Relaxed structures: amorphous Si61B39 oxynitride with 30% N

A learned potential made each cell by melting and quenching, and DFT then relaxed it at 0 K.

A cell of the glass, with its volume free (B16N18O43Si23), relaxed in r2SCAN+rVV10:
100
Lattice="11.0228 0 0 0 11.0228 0 0 0 11.0228" pbc="T T T"
N 3.824 4.712 0.297
Si 6.665 5.914 0.271
N 7.641 4.464 0.356
N 7.873 9.954 0.419
N 7.6 7.374 0.486
O 1.62 0.023 0.628
O 2.872 2.247 0.631
B 7.016 8.733 0.632
O 5.519 2.587 0.66
Si 7.142 2.797 0.87
Si 2.356 7.088 0.863
O 1.625 8.511 0.922
Si 4.079 3.213 1.014
B 8.962 4.541 0.978
O 5.756 8.847 1.215
Si 9.41 9.863 1.204
N 9.699 5.724 1.353
O 1.357 5.926 1.362
O 9.379 3.332 1.49
Si 2.002 1.262 1.564
O 5.857 5.731 1.685
Si 4.288 5.429 1.822
Si 8.691 7.044 1.77
O 9.808 0.206 1.985
N 3.68 7.032 2
N 9.511 8.496 2.222
N 0.644 1.913 2.291
Si 0.095 5.627 2.347
B 10.418 1.309 2.475
N 7.438 2.429 2.52
O 4.056 3.954 2.547
Si 4.833 8.269 2.458
O 3.04 0.883 2.74
B 8.786 3.093 2.844
O 3.999 9.54 3.03
O 0.419 4.301 3.186
N 7.846 6.578 3.203
O 10.943 6.907 3.398
O 5.554 0.654 3.507
B 0.363 2.92 3.451
B 10.17 8.042 3.456
Si 4.085 0.026 3.569
N 9.834 2.209 3.599
O 8.634 4.312 3.596
B 7.65 5.224 3.661
O 5.781 7.861 3.728
Si 6.897 1.49 3.797
B 6.987 7.35 4.106
O 8.046 0.395 4.282
O 6.452 4.942 4.367
N 1.081 2.479 4.748
N 9.838 8.601 4.784
Si 9.395 1.074 4.875
N 10.922 0.188 4.977
O 3.597 0.169 5.114
O 6.838 2.438 5.145
B 0.862 1.185 5.286
N 7.549 7.456 5.453
B 9.002 7.697 5.555
Si 6.55 3.936 5.66
Si 10.789 9.64 5.711
B 1.963 2.735 5.82
O 1.25 9.029 5.834
O 3.308 8.022 5.888
O 4.117 5.906 6.144
B 2.924 0.216 6.265
B 2.509 9.011 6.325
O 2.628 3.741 6.377
N 1.879 1.287 6.496
O 9.122 1.336 6.488
O 5.243 3.709 6.619
O 7.645 4.751 6.587
O 9.473 6.881 6.597
B 4.109 7.185 6.587
Si 7.913 6.351 6.745
Si 3.912 4.54 6.972
O 10.073 9.96 7.15
N 2.943 10.126 7.169
Si 9.671 0.414 7.74
O 4.764 7.571 7.719
B 1.356 1.177 7.932
O 7.328 6.869 8.146
O 0.045 1.154 8.219
O 3.635 4.889 8.531
Si 5.962 7.387 8.802
Si 2.774 10.393 8.837
O 2.334 0.96 8.859
O 8.68 0.223 8.98
O 6.182 8.874 9.41
O 1.567 9.542 9.485
O 4.101 10.028 9.64
B 5.456 10.031 9.573
O 6.139 0.157 9.732
Si 3.932 5.646 9.955
N 5.554 6.246 9.989
Si 7.674 0.235 10.283
O 2.859 6.848 10.323
O 7.845 1.704 10.905
Si 1.055 9.692 11.016
O 10.479 9.701 11.002

A cell of the glass, with its volume free (B15N19O42Si24), relaxed in r2SCAN+rVV10:
100
Lattice="10.8289 0 0 0 10.8289 0 0 0 10.8289" pbc="T T T"
Si 6.505 8.783 0.205
O 0.608 7.162 0.297
N 5.357 7.617 0.557
N 8.148 8.397 0.713
O 5.731 4.896 0.768
O 9.373 0.242 0.873
O 3.382 3.746 0.883
O 9.29 5.832 1.008
O 2.82 7.56 1.018
O 6.681 10.269 1.187
B 1.536 7.245 1.316
Si 8.399 9.926 1.435
Si 5.738 6.282 1.629
Si 8.569 7.039 1.776
B 6.104 0.245 2.226
O 1.612 2.505 2.253
O 7.166 6.495 2.308
Si 2.987 3.343 2.352
O 4.82 0.057 2.55
O 1.219 7.041 2.63
O 7.009 1.013 2.907
O 4.816 6.121 2.93
N 8.428 9.713 3.096
O 4.029 2.431 3.246
O 2.728 4.701 3.186
N 9.494 7.439 3.169
B 1.508 1.685 3.348
O 2.311 0.551 3.408
Si 3.903 0.837 3.68
Si 0.11 6.66 3.755
B 9.016 8.63 3.819
O 0.148 5.024 3.897
Si 7.951 0.241 4.037
Si 3.802 5.559 4.028
O 9.335 0.949 4.394
N 0.758 2.159 4.472
N 3.252 6.993 4.809
B 4.288 7.916 4.821
N 5.291 8.714 4.846
Si 0.617 3.842 4.924
O 4.454 4.582 5.173
O 9.083 8.869 5.154
N 4.309 0.427 5.296
Si 10.707 0.912 5.278
N 0.466 7.358 5.319
O 7.014 10.802 5.303
O 0.733 10.324 5.353
O 2.03 4.195 5.655
Si 5.593 10.101 5.721
Si 2.028 7.327 6.018
O 10.349 3.868 6.079
Si 3.506 3.81 6.253
Si 10.034 8.178 6.26
B 1.769 10.102 6.288
B 3.484 1.012 6.396
O 8.086 2.993 6.616
N 2.256 8.86 6.715
N 10.195 1.251 6.861
N 3.765 2.294 6.939
O 9.278 6.905 6.897
N 2.335 0.396 6.976
Si 9.621 2.856 7.074
O 6.057 3.988 7.225
B 6.947 2.931 7.342
O 5.798 9.783 7.321
O 10.084 9.347 7.451
N 2.473 6.753 7.568
B 6.253 5.257 7.676
O 5.243 6.188 7.657
O 3.446 4.386 7.794
B 2.772 8.173 8.001
Si 10.179 0.049 8.084
O 7.467 5.547 8.247
Si 8.396 6.865 8.238
O 7.428 8.165 8.161
N 6.734 1.897 8.297
Si 3.731 5.917 8.282
B 6.464 9.132 8.317
B 2.058 0.468 8.399
O 9.936 3.341 8.574
Si 3.342 2.597 8.657
O 0.802 0.07 8.866
O 1.783 3.108 9.088
O 3.026 1.036 9.181
N 3.446 8.422 9.191
N 8.993 0.64 9.284
B 7.686 1.299 9.266
O 9.489 6.715 9.42
B 5.998 2.267 9.517
O 6.259 9.532 9.631
N 4.78 3.033 9.653
Si 0.293 3.237 9.688
N 3.817 5.781 9.969
O 6.943 1.704 10.439
O 0.249 4.665 10.431
Si 3.772 7.467 10.51
B 9.694 0.989 10.571
Si 10.345 6.076 10.631
O 10.588 2.009 10.668
Si 4.471 4.369 10.702

A cell of the glass, with its volume free (B15N17O43Si23), relaxed in r2SCAN+rVV10:
98
Lattice="10.758 0 0 0 10.758 0 0 0 10.758" pbc="T T T"
O 2.684 9.751 0.041
Si 4.108 4.988 0.133
B 8.604 7.175 0.123
O 7.702 6.132 0.176
B 3.993 9.77 0.472
Si 1.184 10.004 0.615
N 9.477 1.449 0.962
Si 0.361 1.984 0.966
O 8.845 7.952 1.229
O 7.012 9.443 1.204
O 1.264 0.674 1.35
O 5.541 7.161 1.637
O 0.709 8.852 1.615
B 8.323 9.167 1.624
O 4.349 9.317 1.71
O 3.83 5.011 1.753
O 2.58 7.017 1.915
O 0.834 3.141 1.992
B 8.538 0.808 2.139
B 5.344 8.479 2.121
O 9.02 10.165 2.186
B 3.037 5.856 2.494
Si 1.379 7.858 2.64
N 7.446 1.235 2.791
O 7.755 5.91 2.862
Si 6.425 6.854 3.031
O 0.349 6.735 3.213
B 6.514 2.119 3.307
O 6.679 3.502 3.257
N 6.123 8.519 3.349
Si 1.076 2.851 3.604
O 2.598 5.59 3.789
O 1.942 8.801 3.817
O 2.673 2.626 3.854
O 5.252 1.778 3.967
Si 7.207 4.803 4.001
N 0.104 1.588 4.07
Si 1.02 5.729 4.312
O 0.537 4.198 4.375
N 5.914 5.916 4.372
B 10.459 0.634 4.803
Si 4.019 2.467 4.756
Si 5.694 9.187 4.808
O 4.214 9.88 4.766
Si 2.767 9.243 5.111
N 8.22 4.493 5.282
O 4.489 3.882 5.418
O 6.862 10.152 5.386
B 5.459 6.501 5.567
O 0.634 6.428 5.737
O 10.121 10.45 5.666
N 5.5 7.912 5.918
B 8.847 3.679 6.024
N 1.933 10.407 5.989
O 3.508 1.773 6.163
N 2.779 7.913 6.184
B 4.657 4.486 6.607
N 4.707 5.893 6.698
O 9.392 2.851 6.889
Si 1.332 7.357 6.87
Si 7.255 10.036 6.933
Si 0.501 10.256 6.88
Si 2.587 0.808 7.03
Si 4.23 7.519 6.995
O 8.295 0.467 7.256
O 7.92 8.578 7.321
N 0.367 8.682 7.64
N 0.976 1.019 7.771
O 4.964 3.688 7.757
O 5.931 10.344 7.804
Si 8.517 1.903 7.926
O 1.81 6.307 8.01
B 6.085 3.186 8.148
O 3.466 0.247 8.249
O 4.203 8.403 8.365
N 7.212 2.685 8.526
Si 7.711 7.639 8.629
O 6.971 6.159 8.677
Si 4.606 9.963 8.653
B 0.486 1.697 8.934
O 9.728 1.503 9.056
Si 10.61 8.459 9.32
N 9.158 7.567 9.548
Si 1.854 6.256 9.627
O 6.686 8.447 9.584
B 6.759 5.74 10.008
O 7.887 10.732 9.959
N 0.991 2.413 10.074
O 1.2 4.823 10.058
O 3.384 6.245 10.139
O 0.986 7.539 10.07
B 1.878 3.62 10.168
N 10.645 10 10.164
N 5.003 10.226 10.294
Si 9.379 0.429 10.378
O 3.241 3.637 10.388
O 5.66 4.985 10.392
Si 6.635 9.795 10.457

A cell of the glass, with its volume free (B15N19O42Si24), relaxed in r2SCAN+rVV10:
100
Lattice="10.7978 0 0 0 10.7978 0 0 0 10.7978" pbc="T T T"
N 0.453 1.037 0.158
O 5.532 2.302 0.237
N 4.775 10.26 0.301
B 3.351 10.66 0.265
Si 1.501 5.277 0.541
O 1.238 3.64 0.593
O 0.866 9.226 0.73
Si 4.532 6.035 0.789
Si 10.536 10.408 0.754
B 9.697 6.345 0.873
B 4.928 3.297 0.971
Si 0.373 2.411 1.126
O 2.945 0.774 1.224
Si 8.617 9.011 1.231
O 9.576 2.645 1.263
N 5.456 4.647 1.302
N 2.912 5.851 1.345
O 5.082 7.503 1.257
O 7.051 9.232 1.328
O 9.018 7.464 1.365
Si 5.453 9.075 1.402
N 0.189 5.994 1.482
O 3.774 2.943 1.631
B 3.723 1.615 1.974
O 7.36 3.456 2.107
N 9.575 10.22 2.233
B 6.369 4.364 2.39
Si 8.865 3.275 2.548
O 0.86 2.193 2.676
B 0.084 5.211 2.675
O 5.071 9.39 2.946
O 4.523 1.155 2.951
O 9.677 4.575 3.067
Si 2.654 5.948 3.053
N 1.32 4.877 3.351
O 2.491 7.493 3.534
Si 9.132 0.154 3.682
O 6.334 4.719 3.704
O 8.931 2.042 3.764
Si 1.4 3.226 3.819
Si 4.449 10.594 3.821
O 3.883 5.361 3.897
O 2.864 2.636 4.226
O 2.956 10.085 4.199
O 7.736 10.361 4.202
Si 2.665 8.572 4.74
Si 5.196 5.097 4.793
O 10.102 0.424 4.975
O 5.362 0.144 5.098
N 0.339 3.054 5.153
Si 9.852 2.028 5.309
O 5.744 6.433 5.473
O 1.261 8.583 5.517
Si 6.818 10.425 5.574
Si 3.332 3.013 5.733
O 3.9 8.212 5.731
N 4.751 3.911 5.973
O 2.188 4.163 6.075
B 0.933 3.661 6.32
O 10.158 7.507 6.34
Si 5.344 7.753 6.285
N 6.59 8.953 6.337
B 0.713 7.701 6.396
O 7.485 0.706 6.572
O 3.289 1.658 6.67
N 9.21 2.386 6.837
B 8.523 1.206 7.316
O 1.52 7.039 7.308
B 4.645 4.238 7.416
O 8.39 6.173 7.411
B 9.544 6.87 7.405
N 0.469 3.677 7.655
B 9.819 3.401 7.801
B 6.679 8.604 7.757
O 5.654 4.951 7.917
N 5.632 7.619 7.98
Si 3.488 1.95 8.29
N 3.555 3.68 8.266
O 9.021 0.546 8.401
O 9.039 4.04 8.689
N 10.129 6.77 8.733
O 7.538 9.091 8.681
Si 1.847 3.796 8.799
O 4.723 1.092 8.892
Si 5.81 6.209 8.918
Si 1.017 6.771 8.852
Si 8.769 5.663 9.123
N 2.06 2.018 9.26
Si 8.231 10.347 9.413
N 1.599 5.33 9.62
O 7.233 6.093 9.638
O 1.704 7.992 9.71
O 7.071 0.496 10.031
B 1.587 0.909 10.035
O 4.584 6.075 9.98
N 2.365 10.405 10.02
Si 5.543 0.832 10.288
B 1.643 9.155 10.38
N 9.252 9.764 10.611
O 9.253 5.49 10.755

A cell of the glass, with its volume free (B16N18O43Si23), relaxed in r2SCAN+rVV10:
100
Lattice="10.8054 0 0 0 10.8054 0 0 0 10.8054" pbc="T T T"
O 6.642 7.307 0.186
Si 3.857 0.438 0.297
O 2.291 0.784 0.544
O 7.27 2.206 0.461
Si 3.292 6.423 0.629
O 1.058 3.069 0.713
Si 6.446 3.591 0.654
O 9.549 0.994 0.902
N 7.528 4.883 0.919
Si 9.498 10.182 1.034
O 3.151 4.879 1.14
Si 7.173 6.465 1.459
N 4.009 7.545 1.478
O 0.146 9.61 1.491
Si 1.66 1.858 1.556
O 4.521 10.692 1.644
O 5.334 3.525 1.848
O 8.429 7.324 2.055
O 8.477 9.727 2.203
Si 3.883 4.026 2.305
O 5.966 6.488 2.542
B 4.986 7.506 2.496
O 2.925 2.575 2.605
O 0.931 0.968 2.68
B 8.256 8.507 2.778
O 2.447 9.548 2.79
Si 0.944 10.111 2.805
Si 4.034 9.897 2.987
N 5.083 8.613 3.431
O 3.934 4.891 3.675
O 7.8 8.475 4.052
O 0.163 9.614 4.136
N 4.022 0.267 4.247
Si 3.23 1.776 4.28
B 4.572 4.236 4.717
Si 6.313 8.626 4.687
N 4.318 2.842 4.934
O 1.783 1.892 4.961
N 6.104 10.16 5.443
B 5.695 2.869 5.497
N 5.774 4.404 5.49
O 8.274 5.359 5.459
O 1.829 6.238 5.54
O 6.153 7.19 5.499
B 0.477 9.417 5.458
B 4.759 10.696 5.476
O 6.457 1.817 5.708
O 2.996 8.337 5.715
B 6.975 0.461 6.029
Si 6.734 5.737 5.977
B 1.246 5.123 6.136
B 2.766 7.035 6.145
O 0.162 8.236 6.079
N 10.635 4.829 6.21
B 9.385 5.656 6.194
N 1.281 10.353 6.205
Si 1.214 1.227 6.374
O 2.133 4.221 6.696
Si 2.714 9.617 6.735
N 3.991 10.775 6.744
N 8.073 0.36 6.821
N 10.536 1.857 6.812
N 9.234 6.679 7.205
Si 10.326 3.497 7.304
O 3.394 6.626 7.312
B 3.766 1.197 7.495
Si 10.528 7.699 7.541
Si 8.931 1.532 7.562
N 2.422 1.713 7.569
O 8.737 3.256 7.595
O 6.779 5.832 7.627
O 4.824 1.896 8.101
Si 2.149 3.333 8.064
O 2.45 8.897 8.173
Si 8.028 6.528 8.39
O 0.759 6.763 8.42
O 10.121 8.933 8.494
Si 3.311 7.59 8.621
N 0.599 3.599 8.716
N 7.849 8.099 9.037
O 3.303 3.756 9.12
O 4.774 8.114 9.057
O 8.931 1.319 9.217
B 9 8.926 9.269
Si 4.627 2.852 9.408
O 8.592 5.606 9.615
B 1.238 6.32 9.623
B 4.992 9.3 9.729
N 2.589 6.737 9.938
O 3.984 10.202 9.892
O 5.751 3.864 9.979
B 6.923 8.295 10.119
O 6.226 9.494 10.239
Si 0.238 3.922 10.346
O 0.589 5.518 10.539
O 9.023 9.593 10.45
O 4.451 1.87 10.684
Si 8.783 1.998 10.675
N 9.424 3.598 10.696
B 8.529 4.74 10.651
